Relaxed structures from a DFT study of interstitial H in amorphous In-Ga-Zn oxide (In:Ga:Zn = 1:1:4)

They can include metastable forms and reference structures, such as a clean host or a free molecule. Learned potentials proposed many of the starting structures, and made any amorphous part.

A periodic cell (Ga12HIn12O84Zn48, charge -1), relaxed in r2SCAN:
157
Lattice="12.5209 0 0 0 12.5209 0 0 0 12.5209" pbc="T T T"
O 5.901 4.328 0.044
Zn 11.079 11.174 0.025
Zn 11.938 8.063 0.149
Zn 7.709 10.628 0.221
Zn 11.2 2.065 0.262
O 3.04 3.624 0.346
Ga 7.448 7.693 0.291
O 8.727 9.015 0.309
O 5.23 1.072 0.643
In 9.861 5.306 0.589
O 5.872 8.558 0.668
Ga 3.637 1.924 0.816
O 8.395 3.847 0.925
In 2.023 9.487 1.05
O 0.378 2.698 1.16
O 0.806 5.447 1.25
In 1.09 0.561 1.395
O 8.202 6.526 1.554
O 12.433 8.667 1.891
In 9.235 0.045 1.958
O 10.402 1.794 2.023
In 6.629 4.819 1.985
O 7.423 11.333 1.991
O 10.903 11.308 2.011
Zn 6.228 0.418 2.121
O 1.913 11.261 2.106
Ga 12.425 4.198 2.236
O 2.817 1.451 2.399
Zn 1.334 6.912 2.381
O 2.855 8.122 2.359
O 10.71 4.869 2.502
In 4.915 8.275 2.53
Zn 8.912 2.966 2.685
O 5.184 6.214 2.65
O 7.814 1.285 2.927
Ga 11.329 9.776 2.856
Zn 8.57 7.642 3.044
O 5.176 3.562 3.325
Zn 3.35 11.663 3.332
O 0.411 0.696 3.546
O 6.809 8.547 3.541
Zn 7.812 10.226 3.504
O 9.665 9.225 3.577
O 4.977 0.286 3.691
O 8.026 4.46 3.653
Zn 11.383 1.793 3.816
Zn 1.866 2.154 3.894
O 0.367 3.415 3.88
Zn 4.329 5.219 4.057
O 0.483 6.604 4.062
Zn 9.747 5.36 4.172
O 4.4 10.082 4.25
Ga 4.909 2.045 4.283
O 12.355 10.078 4.372
Ga 0.552 11.746 4.68
Zn 8.182 0.961 4.84
O 9.794 2.161 4.752
O 8.856 7.047 4.963
Zn 0.375 8.273 4.985
Zn 5.61 11.428 5.04
O 7.544 11.371 5.005
Zn 6.657 7.507 5.103
Zn 6.84 4.108 5.181
O 2.35 11.746 5.172
O 3.279 2.219 5.343
In 0.471 4.94 5.293
O 2.769 5.026 5.268
O 6.437 2.161 5.389
O 5.773 5.812 5.39
Zn 10.003 8.73 5.455
O 10.87 4.956 5.765
Zn 3.139 9.916 5.778
O 1.929 8.469 6.134
O 12.053 12.404 6.068
Zn 9.761 3.35 6.228
Zn 3.209 0.504 6.433
Zn 2.595 6.682 6.408
O 11.47 7.983 6.368
O 5.125 0.073 6.728
Ga 3.141 3.739 6.675
O 8.093 4.346 6.705
Zn 8.329 6.256 6.724
O 8.232 0.616 6.839
Zn 8.12 11.141 6.877
O 0.11 3.006 7.04
O 9.891 10.21 7.05
Ga 6.49 1.315 7.053
O 4.863 4.101 7.131
O 6.795 7.513 7.063
O 0.867 5.894 7.17
H 11.712 3.136 7.341
Ga 5.483 5.971 7.289
Zn 0.335 1.128 7.434
Ga 11.458 11.223 7.387
In 11.256 6.217 7.507
O 3.994 6.96 7.639
O 3.542 10.384 7.723
Zn 0.748 8.37 7.85
O 0.335 10.265 7.965
O 2.159 0.71 8.065
O 9.923 2.752 8.121
O 6.711 10.604 8.109
Zn 9.647 0.859 8.228
O 9.336 6.703 8.287
Zn 8.026 3.476 8.472
Zn 10.091 8.675 8.455
Zn 1.941 11.224 8.491
Zn 4.991 11.502 8.454
O 11.527 0.189 8.611
O 6.571 2.22 8.596
Zn 3.748 8.616 8.634
Zn 6.845 8.677 8.59
In 1.257 4.251 8.685
Zn 5.325 3.666 8.965
O 6.277 5.489 8.973
O 11.67 4.854 9.06
O 11.74 7.791 9.105
O 1.99 8.416 9.427
O 8.893 12.232 9.542
O 8.601 9.063 9.641
Zn 8.202 6.032 9.721
O 5.316 8.593 9.845
Zn 7.697 10.816 9.832
O 4.328 0.029 10.039
In 2.82 1.6 10.025
In 10.551 3.478 10.077
O 0.965 2.62 10.229
O 4.098 3.256 10.328
O 8.558 4.171 10.264
O 1.324 11.47 10.342
Zn 11.939 6.332 10.428
Zn 5.575 6.719 10.443
Zn 0.634 9.548 10.444
Zn 12.346 0.362 10.451
O 1.219 5.484 10.577
Zn 2.335 7.104 10.869
O 10.51 1.612 10.961
Ga 8.921 0.669 11.075
O 7.359 6.798 11.246
Zn 9.706 8.656 11.198
O 3.965 6.18 11.278
O 6.478 11.05 11.33
Zn 5.789 0.438 11.369
O 7.385 1.544 11.402
O 11.399 9.667 11.445
Zn 2.981 11.663 11.417
Zn 5.181 9.525 11.586
Zn 7.422 3.406 11.79
Ga 4.26 4.459 11.79
O 10.634 6.87 11.848
O 11.256 4.074 12.01
O 1.251 8.296 12.026
O 2.556 0.931 12.135
In 1.043 4 12.081
O 3.571 10.175 12.347
O 12.215 0.229 12.415
O 9.238 11.992 12.444

A periodic cell (Ga12HIn12O84Zn48, charge -1), relaxed in HSE06:
157
Lattice="12.5209 0 0 0 12.5209 0 0 0 12.5209" pbc="T T T"
O 5.91 4.305 0.034
Zn 11.089 11.181 0.05
Ga 7.491 7.671 0.231
Zn 11.947 8.082 0.17
Zn 7.724 10.625 0.215
Zn 11.217 2.065 0.265
O 3.048 3.626 0.326
O 8.736 9.01 0.26
In 9.883 5.305 0.59
O 5.9 8.512 0.594
O 5.228 1.079 0.653
Ga 3.641 1.935 0.821
O 8.415 3.857 0.907
In 2.063 9.504 1.059
O 0.381 2.711 1.157
O 0.834 5.449 1.264
In 1.116 0.566 1.406
O 8.209 6.525 1.524
O 12.433 8.678 1.917
In 9.227 0.038 1.951
O 10.394 1.782 2.012
In 6.648 4.785 1.958
O 7.42 11.33 1.978
O 10.878 11.302 2.027
Zn 6.211 0.409 2.139
O 1.951 11.269 2.104
Ga 12.438 4.205 2.228
O 2.892 8.123 2.337
O 2.799 1.495 2.391
Zn 1.311 6.947 2.388
In 4.939 8.144 2.388
O 10.731 4.889 2.49
O 5.181 6.131 2.601
Zn 8.903 2.944 2.664
O 7.821 1.264 2.922
Ga 11.316 9.778 2.872
Zn 8.539 7.654 3.014
O 5.192 3.534 3.337
Zn 3.345 11.594 3.412
O 0.408 0.695 3.549
O 6.747 8.532 3.489
Zn 7.746 10.222 3.5
O 8.026 4.444 3.62
O 9.638 9.229 3.56
O 4.959 0.288 3.701
Zn 11.378 1.802 3.792
Zn 1.856 2.16 3.902
O 0.364 3.434 3.88
Zn 4.333 5.177 4.053
O 0.5 6.648 4.087
Zn 9.739 5.352 4.155
Ga 4.896 2.033 4.302
O 4.382 10.126 4.387
O 12.332 10.095 4.384
O 9.797 2.154 4.748
Ga 0.524 11.762 4.704
Zn 8.183 0.965 4.843
O 8.822 7.039 4.916
Zn 0.345 8.299 5.046
O 7.532 11.368 5.004
Zn 6.623 7.516 5.076
Zn 5.599 11.461 5.1
Zn 6.843 4.097 5.153
O 2.305 11.763 5.218
In 0.462 4.969 5.271
O 2.755 5.03 5.259
O 3.268 2.225 5.354
O 6.431 2.15 5.393
O 5.769 5.807 5.367
Zn 9.968 8.718 5.425
O 10.873 4.964 5.749
Zn 3.114 9.926 5.857
O 12.032 12.411 6.091
Zn 9.784 3.349 6.22
O 1.893 8.477 6.194
Zn 2.569 6.684 6.412
O 11.403 7.977 6.378
Zn 3.194 0.52 6.456
Ga 3.116 3.754 6.674
O 8.101 4.339 6.67
Zn 8.316 6.253 6.686
O 5.114 0.104 6.767
O 8.228 0.621 6.844
Zn 8.123 11.152 6.871
O 6.791 7.519 7.028
O 9.889 10.228 7.042
Ga 6.495 1.326 7.06
O 0.083 2.994 7.078
O 4.837 4.119 7.117
O 0.846 5.876 7.155
Ga 5.471 5.978 7.261
H 11.695 3.116 7.398
Ga 11.451 11.224 7.402
Zn 0.327 1.125 7.46
In 11.257 6.199 7.507
O 3.996 6.981 7.605
O 3.53 10.397 7.783
Zn 0.743 8.378 7.912
O 0.323 10.272 7.987
O 2.156 0.722 8.096
O 9.935 2.752 8.12
O 6.714 10.613 8.109
Zn 9.652 0.861 8.234
O 9.334 6.683 8.243
Zn 8.044 3.479 8.441
Zn 10.094 8.653 8.393
Zn 1.921 11.242 8.517
Zn 4.992 11.511 8.474
O 11.526 0.18 8.633
O 6.577 2.249 8.585
Zn 3.737 8.607 8.646
Zn 6.844 8.684 8.558
In 1.243 4.237 8.685
Zn 5.32 3.682 8.94
O 6.275 5.5 8.935
O 11.667 4.84 9.065
O 11.726 7.758 9.095
O 1.994 8.409 9.47
O 8.892 12.245 9.549
O 8.626 9.051 9.612
Zn 8.205 6.019 9.679
O 5.326 8.587 9.824
Zn 7.726 10.802 9.817
In 2.835 1.618 10.042
O 4.334 0.051 10.059
In 10.549 3.474 10.082
O 0.991 2.63 10.244
O 8.57 4.166 10.239
O 4.105 3.268 10.313
Zn 11.935 6.315 10.431
Zn 5.579 6.717 10.419
O 1.335 11.473 10.376
Zn 12.358 0.359 10.472
Zn 0.68 9.563 10.504
O 1.218 5.474 10.582
Zn 2.331 7.085 10.906
O 10.518 1.616 10.966
Ga 8.934 0.669 11.081
O 7.372 6.773 11.204
Zn 9.747 8.666 11.166
O 3.983 6.177 11.283
O 6.502 11.05 11.317
Zn 5.808 0.442 11.387
O 7.405 1.542 11.41
Zn 3.006 11.682 11.429
O 11.426 9.674 11.467
Zn 5.197 9.54 11.554
Zn 7.443 3.409 11.769
Ga 4.272 4.456 11.781
O 10.657 6.871 11.867
O 11.261 4.08 12.003
O 2.563 0.942 12.143
In 1.053 4.002 12.084
O 1.273 8.301 12.074
O 3.588 10.173 12.336
O 12.234 0.23 12.443
O 9.25 11.995 12.447

A periodic cell (Ga12HIn12O84Zn48, charge -1), relaxed in r2SCAN:
157
Lattice="12.5209 0 0 0 12.5209 0 0 0 12.5209" pbc="T T T"
O 5.966 4.429 0.101
O 8.883 9.043 0.142
Ga 7.66 7.674 0.177
Zn 12.073 8.055 0.227
Zn 7.761 10.587 0.188
Zn 11.236 1.967 0.27
O 3.029 3.735 0.457
O 6.07 8.535 0.469
O 5.291 1.151 0.608
In 9.974 5.306 0.614
Ga 3.67 1.986 0.788
O 8.466 3.837 0.857
O 0.421 2.593 1.133
In 2.795 9.324 1.126
O 0.499 5.38 1.215
In 1.208 0.409 1.323
O 8.359 6.554 1.505
H 2.841 5.623 1.854
O 7.426 11.292 1.947
O 10.448 1.687 2.038
In 6.726 4.775 1.998
O 2.107 11.111 2.01
O 10.954 11.205 1.975
In 9.269 12.461 1.99
Zn 6.246 0.383 2.074
O 12.146 8.279 2.11
Ga 12.346 4.007 2.225
O 2.858 1.411 2.345
In 5.037 8.256 2.325
O 10.637 4.652 2.549
Zn 0.901 6.77 2.549
Zn 8.965 2.897 2.567
O 2.803 6.183 2.644
O 7.848 1.235 2.892
O 5.583 6.292 2.936
Ga 11.286 9.676 2.853
Zn 8.631 7.717 3.014
O 4.997 3.56 3.15
O 0.408 0.558 3.442
Zn 3.387 11.491 3.415
O 6.813 8.569 3.464
O 4.989 0.226 3.634
O 7.974 4.246 3.621
O 9.586 9.329 3.632
Zn 7.668 10.252 3.552
Zn 1.8 2.044 3.772
Zn 11.378 1.665 3.858
O 0.335 3.308 3.873
Zn 4.101 5.207 3.858
Ga 4.852 2.018 4.089
Zn 9.698 5.21 4.18
O 0.312 6.6 4.351
O 4.389 10.104 4.509
O 12.176 10.062 4.478
Zn 6.583 6.977 4.62
O 8.635 6.751 4.715
Ga 0.498 11.714 4.703
Zn 8.168 1.011 4.83
O 9.836 2.089 4.845
O 7.569 11.479 5.006
Zn 5.623 11.443 5.106
O 3.251 2.063 5.23
Zn 6.858 4.063 5.203
O 2.275 11.649 5.179
O 6.298 2.181 5.296
Zn 0.199 8.261 5.256
In 0.416 4.81 5.354
O 2.704 4.922 5.366
Zn 10.157 9.381 5.447
O 5.555 5.528 5.579
O 10.861 4.89 5.822
Zn 3.099 9.839 5.923
O 12.069 0.06 6.022
Zn 9.796 3.301 6.323
O 1.815 8.439 6.298
Zn 3.185 0.361 6.399
Ga 2.763 3.408 6.428
Zn 2.513 6.617 6.454
O 11.095 8.07 6.451
Zn 8.369 6.345 6.589
O 5.094 0.058 6.738
O 8.117 4.39 6.655
O 0.908 3.132 6.792
O 8.114 0.756 6.892
O 6.835 7.607 6.888
Zn 8.09 11.293 6.893
Ga 6.362 1.391 6.985
O 9.929 10.538 7.03
Zn 0.382 1.358 7.34
O 0.86 5.849 7.292
Ga 5.53 6.33 7.264
Ga 11.517 11.461 7.427
In 11.244 6.198 7.506
O 3.927 7.063 7.626
O 0.347 10.364 7.83
O 3.518 10.403 7.825
O 2.183 0.744 8.022
Zn 0.791 8.482 8.095
O 6.754 10.651 8.124
O 9.766 2.781 8.198
O 3.199 3.636 8.182
O 9.311 6.686 8.213
Zn 10.168 8.694 8.247
Zn 9.601 0.913 8.251
O 6.241 2.552 8.326
Zn 7.867 3.58 8.431
Zn 6.961 8.71 8.463
Zn 1.908 11.305 8.502
Zn 5.019 11.504 8.47
O 11.628 0.441 8.572
Zn 3.751 8.658 8.745
In 1.159 4.335 8.808
O 6.099 5.5 8.837
Zn 5.012 3.89 8.965
O 11.606 4.84 9.108
O 11.753 7.74 9.06
O 8.754 9.074 9.525
O 9.062 12.174 9.544
O 2.027 8.467 9.632
Zn 8.336 6.077 9.694
O 5.448 8.56 9.733
Zn 7.814 10.791 9.809
In 2.959 1.748 9.866
O 4.405 0.129 9.976
In 10.44 3.47 10.097
O 1.054 2.664 10.206
O 8.467 4.208 10.222
O 1.367 11.556 10.349
Zn 12.435 0.48 10.436
Zn 11.941 6.342 10.436
Zn 5.625 6.724 10.437
O 4.36 3.142 10.609
O 1.228 5.522 10.649
Zn 0.983 9.681 10.828
O 10.559 1.593 10.964
Zn 2.362 7.106 11.03
Ga 8.976 0.643 11.071
Zn 9.925 8.679 11.063
O 7.451 1.593 11.214
O 7.422 6.761 11.157
Zn 5.835 0.535 11.319
O 4.02 6.184 11.296
O 6.585 11.128 11.273
Zn 5.364 9.561 11.439
Zn 3.092 11.809 11.353
O 11.618 9.617 11.51
Zn 7.413 3.428 11.769
Ga 4.308 4.484 11.892
O 10.723 6.885 11.854
O 3.62 10.13 11.915
O 11.25 4.009 11.994
O 2.607 1.012 12.088
In 1.015 3.972 12.106
O 12.273 0.185 12.391
O 1.466 8.299 12.356
O 9.289 11.988 12.448
Zn 11.124 11.147 12.517

A periodic cell (Ga12HIn12O84Zn48, charge -1), relaxed in HSE06:
157
Lattice="12.5209 0 0 0 12.5209 0 0 0 12.5209" pbc="T T T"
Zn 11.121 11.145 0.02
O 5.961 4.41 0.112
O 8.883 9.043 0.121
Ga 7.675 7.669 0.156
Zn 12.081 8.069 0.243
Zn 7.763 10.584 0.196
Zn 11.246 1.97 0.268
O 3.032 3.724 0.438
O 6.09 8.526 0.452
O 5.277 1.139 0.613
In 9.985 5.31 0.616
Ga 3.662 1.979 0.782
O 8.472 3.86 0.847
O 0.418 2.601 1.125
In 2.819 9.341 1.124
O 0.528 5.372 1.224
In 1.216 0.405 1.324
O 8.373 6.563 1.488
H 2.843 5.654 1.849
O 10.437 1.685 2.029
In 6.734 4.786 1.985
O 2.118 11.115 2.001
O 10.925 11.199 1.993
O 7.434 11.295 1.95
In 9.263 12.465 1.979
Zn 6.238 0.378 2.083
O 12.138 8.285 2.127
Ga 12.352 4.01 2.219
O 2.836 1.421 2.332
In 5.051 8.233 2.285
Zn 8.946 2.888 2.538
O 10.65 4.664 2.537
O 2.82 6.212 2.636
Zn 0.904 6.768 2.559
O 7.855 1.225 2.886
O 5.595 6.289 2.912
Ga 11.272 9.675 2.865
Zn 8.62 7.716 3.015
O 4.994 3.559 3.166
O 0.401 0.55 3.443
O 6.799 8.571 3.448
Zn 3.379 11.475 3.434
O 4.975 0.24 3.635
O 7.968 4.235 3.598
O 9.582 9.322 3.645
Zn 7.669 10.248 3.553
Zn 11.373 1.679 3.835
Zn 1.791 2.036 3.774
Zn 4.099 5.209 3.845
O 0.331 3.313 3.868
Ga 4.842 2.024 4.104
Zn 9.694 5.196 4.17
O 0.324 6.586 4.36
O 4.378 10.118 4.536
O 12.162 10.066 4.485
Zn 6.578 6.985 4.608
O 8.62 6.728 4.698
Ga 0.488 11.717 4.711
Zn 8.17 1.013 4.829
O 9.844 2.073 4.857
O 7.557 11.478 5.004
Zn 5.612 11.461 5.113
O 3.241 2.068 5.237
Zn 6.855 4.066 5.187
O 2.258 11.654 5.19
O 6.294 2.182 5.298
Zn 0.191 8.248 5.264
In 0.408 4.802 5.356
O 2.691 4.921 5.359
Zn 10.183 9.405 5.454
O 5.559 5.541 5.568
O 10.863 4.892 5.824
Zn 3.089 9.839 5.941
O 12.078 0.052 6.042
Zn 9.801 3.299 6.325
O 1.798 8.439 6.309
Zn 3.178 0.367 6.406
Ga 2.742 3.416 6.424
Zn 2.498 6.615 6.456
O 11.084 8.056 6.451
O 8.117 4.381 6.64
Zn 8.37 6.337 6.58
O 5.09 0.073 6.746
O 0.899 3.128 6.788
O 8.108 0.758 6.894
O 6.847 7.605 6.889
Zn 8.087 11.299 6.886
Ga 6.363 1.395 6.982
O 9.933 10.553 7.03
Ga 5.532 6.344 7.25
O 0.853 5.83 7.293
Zn 0.387 1.355 7.356
Ga 11.52 11.46 7.439
In 11.25 6.186 7.513
O 3.935 7.09 7.585
O 3.512 10.41 7.838
O 0.336 10.363 7.861
O 2.188 0.752 8.04
Zn 0.785 8.483 8.112
O 6.757 10.659 8.127
O 9.772 2.778 8.203
O 3.185 3.663 8.166
O 9.32 6.662 8.202
Zn 10.165 8.668 8.236
Zn 9.601 0.913 8.252
O 6.243 2.556 8.316
Zn 7.874 3.57 8.416
Zn 6.951 8.72 8.457
Zn 1.901 11.311 8.51
Zn 5.016 11.511 8.468
O 11.628 0.433 8.584
Zn 3.742 8.654 8.741
In 1.165 4.339 8.817
O 6.079 5.507 8.818
Zn 5.003 3.887 8.943
O 11.612 4.824 9.109
O 11.747 7.719 9.059
O 8.766 9.068 9.517
O 2.027 8.454 9.643
O 9.058 12.19 9.554
Zn 8.334 6.067 9.684
O 5.443 8.559 9.728
Zn 7.831 10.788 9.802
In 2.962 1.752 9.887
O 4.405 0.14 9.981
In 10.44 3.47 10.099
O 1.083 2.688 10.211
O 8.475 4.202 10.209
Zn 12.428 0.444 10.447
Zn 11.936 6.323 10.441
Zn 5.622 6.724 10.424
O 1.369 11.546 10.361
O 4.354 3.153 10.593
O 1.228 5.519 10.656
Zn 0.994 9.671 10.843
O 10.557 1.602 10.97
Ga 8.979 0.648 11.079
O 7.423 6.756 11.143
Zn 2.363 7.098 11.052
Zn 9.943 8.682 11.06
O 7.458 1.592 11.234
Zn 5.846 0.527 11.329
O 4.027 6.178 11.303
O 6.601 11.123 11.27
Zn 3.099 11.808 11.342
Zn 5.372 9.563 11.436
O 11.627 9.622 11.526
Zn 7.42 3.435 11.764
Ga 4.313 4.479 11.888
O 10.738 6.883 11.869
O 3.634 10.139 11.922
O 11.252 4.024 11.986
O 2.603 1.008 12.086
In 1.02 3.975 12.107
O 12.278 0.179 12.408
O 1.481 8.308 12.379
O 9.292 11.995 12.451
